Relaxed crystal structures

MgZnO2 (Imma), relaxed in HSE06:
{"group": "Imma", "cell": {"a": 4.237, "b": 4.235, "c": 16.987}, "sites": [["Mg", "4e", 0, 0.25, 0.0632], ["Mg", "4e", 0, 0.25, 0.3118], ["Zn", "4e", 0, 0.25, 0.5618], ["Zn", "4e", 0, 0.25, 0.8132], ["O", "4e", 0, 0.25, 0.1875], ["O", "4e", 0, 0.25, 0.4352], ["O", "4e", 0, 0.25, 0.6875], ["O", "4e", 0, 0.25, 0.9397]]}

MgZnO2 (Fd-3m), relaxed in HSE06:
{"group": "Fd-3m", "origin": 2, "cell": {"a": 8.476}, "sites": [["Mg", "16c", 0, 0, 0], ["Zn", "16d", 0.5, 0.5, 0.5], ["O", "32e", 0.2478, 0.2478, 0.2478]]}

ZnBeO2 (P41212), relaxed in HSE06:
{"group": "P4_12_12", "cell": {"a": 5.001, "c": 5.964}, "sites": [["Be", "4a", 0.1854, 0.1854, 0], ["Zn", "4a", 0.8187, 0.8187, 0], ["O", "8b", 0.3508, 0.2823, 0.7797]]}

ZnBeO2 (Pca21), relaxed in HSE06:
{"group": "Pca2_1", "cell": {"a": 5.012, "b": 5.999, "c": 9.576}, "sites": [["Be", "4a", 0.8902, 0.875, 0], ["Zn", "4a", 0.9039, 0.3761, -0.0015], ["Be", "4a", 0.2387, 0.375, 0.2491], ["Zn", "4a", 0.2366, 0.8724, 0.2487], ["O", "4a", 0.8715, 0.8447, 0.1722], ["O", "4a", 0.9229, 0.4072, 0.2023], ["O", "4a", 0.2373, 0.3443, 0.4204], ["O", "4a", 0.2885, 0.9032, 0.4544]]}
